Relaxed surfaces of Be2GaCuSe4 (I-4)

Miller indices refer to the conventional cell with roughly a = 5.4 Å, c = 10.7 Å. A slab's termination, or an adsorbate's site, needn't be the most stable one. Unless it was free, the lattice is the bulk crystal's, which may come from another functional.

A (102) slab (12 Be, 6 Cu, 6 Ga and 24 Se atoms), relaxed in r2SCAN with the first 16 atoms held:
48
Lattice="5.376 0 0 0 15.1655 0 0 0 23.8157" pbc="T T F"
Se 4.022 1.97 10.861
Be 0 3.751 10.945
Se 4.172 5.639 10.923
Be 0 7.543 10.945
Cu 0 11.334 10.945
Se 3.892 13.208 10.936
Ga 0 15.126 10.945
Se 4.042 9.355 11.059
Cu 2.688 1.846 12.84
Se 1.204 3.719 12.832
Ga 2.688 5.637 12.84
Se 1.334 7.647 12.757
Be 2.688 9.428 12.84
Se 1.484 11.316 12.818
Be 2.688 13.22 12.84
Se 1.354 15.032 12.954
Se 4.092 5.882 6.77
Se 3.738 1.916 7.036
Se 4.087 9.46 7.1
Se 3.934 13.104 7.121
Be 5.05 7.597 7.633
Cu 4.94 15.158 7.611
Ga 4.87 3.856 7.671
Be 5.016 11.381 7.695
Cu 2.887 5.604 8.853
Be 2.683 1.821 8.984
Se 1.359 11.471 8.996
Be 2.765 13.268 8.951
Se 1.467 15.124 9.008
Se 1.267 7.473 9.073
Ga 2.662 9.463 9.057
Se 1.373 3.719 9.162
Se 4.238 1.839 14.678
Be 5.346 3.792 14.741
Se 3.933 9.35 14.701
Se 4.032 13.307 14.668
Se 4.059 5.612 14.823
Ga 0.032 11.304 14.804
Be 0.044 15.038 14.792
Cu 0.195 7.547 14.912
Ga 2.309 1.858 16.02
Be 2.336 5.73 16.141
Be 2.29 9.313 16.17
Cu 2.272 13.111 16.205
Se 1.23 3.889 16.605
Se 1.167 15.115 16.716
Se 1.246 11.104 16.839
Se 1.487 7.485 16.926

A (110) slab (12 Be, 6 Cu, 6 Ga and 24 Se atoms), relaxed in r2SCAN:
48
Lattice="7.6027 0 0 0 10.6953 0 0 0 25.5441" pbc="T T F"
Se 5.754 6.777 7.069
Ga 0.676 6.543 7.524
Se 4.019 0.594 7.652
Be 5.721 5.008 8.24
Se 3.631 4.162 8.692
Se 7.448 9.486 8.695
Se 7.549 4.092 8.938
Be 5.743 8.087 8.859
Be 3.238 2.002 9.041
Cu 1.768 8.148 9.014
Se 3.833 9.369 9.105
Cu 5.535 2.769 9.248
Se 2.089 1.314 10.78
Ga 3.767 5.349 10.842
Be 7.476 5.317 10.799
Se 5.732 6.781 10.773
Ga 0.069 10.594 10.762
Se 1.746 6.693 10.912
Se 5.642 1.266 11.048
Be 3.809 10.604 11.008
Cu 1.857 2.689 12.723
Se 7.48 4.01 12.666
Be 5.737 2.644 12.79
Se 3.888 3.925 12.788
Be 1.865 7.991 12.755
Cu 5.746 8.036 12.821
Se 3.714 9.273 12.756
Se 0.123 9.358 12.878
Be 3.793 5.256 14.536
Se 1.961 6.613 14.496
Se 5.857 1.345 14.632
Ga 3.836 0.002 14.702
Be 0.127 10.664 14.745
Se 1.87 1.433 14.771
Ga 7.534 5.246 14.782
Se 5.514 6.662 14.764
Cu 2.068 8.117 16.297
Se 3.77 4.021 16.439
Cu 5.835 2.8 16.531
Be 4.364 7.35 16.503
Se 0.054 9.44 16.606
Be 1.86 2.74 16.685
Se 0.154 4.138 16.849
Se 3.972 9.51 16.852
Be 1.882 10.356 17.304
Se 3.584 5.942 17.893
Ga 6.927 1.195 18.02
Se 1.849 1.43 18.476

A (103) slab (8 Be, 4 Cu, 4 Ga and 16 Se atoms), relaxed in r2SCAN with the first 12 atoms held:
32
Lattice="5.376 0 0 -2.688 9.676 0 0 0 25.6659" pbc="T T F"
Se -1.354 4.943 10.737
Be 0 6.673 11.168
Se -1.204 8.528 11.516
Be 2.688 0.715 11.911
Se 1.354 2.47 12.378
Cu 2.688 4.433 12.654
Se 1.204 6.272 13.012
Ga 2.688 8.151 13.396
Se 4.022 0.463 13.708
Be 0 2.193 14.139
Se 4.172 4.048 14.487
Be 0 5.911 14.882
Se 3.74 5.566 7.003
Se -1.277 9.52 7.526
Ga -0.533 7.328 7.936
Se 1.402 3.293 8.453
Be 2.379 1.378 8.653
Be 2.679 5.129 8.831
Se 1.352 6.966 9.421
Cu 2.833 8.892 9.484
Se 3.965 1.034 10.085
Ga 0.02 3.002 10.373
Se -1.286 7.725 15.361
Cu 0.213 9.625 15.803
Se 1.225 1.759 15.986
Ga 2.731 3.648 16.398
Se 1.395 5.714 16.675
Be 2.42 7.674 16.724
Be 4.945 1.426 17.412
Se 1.471 9.177 17.817
Cu -0.106 4.613 17.932
Se 3.812 3.003 18.461

A (101) slab (6 Be, 3 Cu, 3 Ga and 12 Se atoms), relaxed in r2SCAN with the first 8 atoms held:
24
Lattice="5.376 0 0 -2.688 5.9852 0 0 0 27.9484" pbc="T T F"
Cu 2.688 4.753 11.873
Se 1.354 2.911 12.608
Be 2.688 1.156 13.074
Se -1.204 5.329 13.656
Be 0 3.546 14.275
Se 4.022 1.83 14.76
Ga 2.688 5.935 15.476
Se 1.204 4.113 16.075
Se 1.111 5.194 7.548
Cu -0.057 0.807 7.792
Be 2.367 3.888 8.673
Se 1.578 1.856 8.884
Be 0.1 5.975 9.38
Se -1.315 4.291 9.944
Ga -0.021 2.352 10.726
Se 3.89 0.529 11.242
Cu 2.693 2.349 16.734
Se 1.332 0.492 17.382
Be -0.002 4.78 17.927
Se -1.129 2.903 18.45
Be 0.033 1.047 19.181
Se 1.253 5.397 19.653
Ga 2.287 3.282 19.758
Se 1.29 1.563 20.871
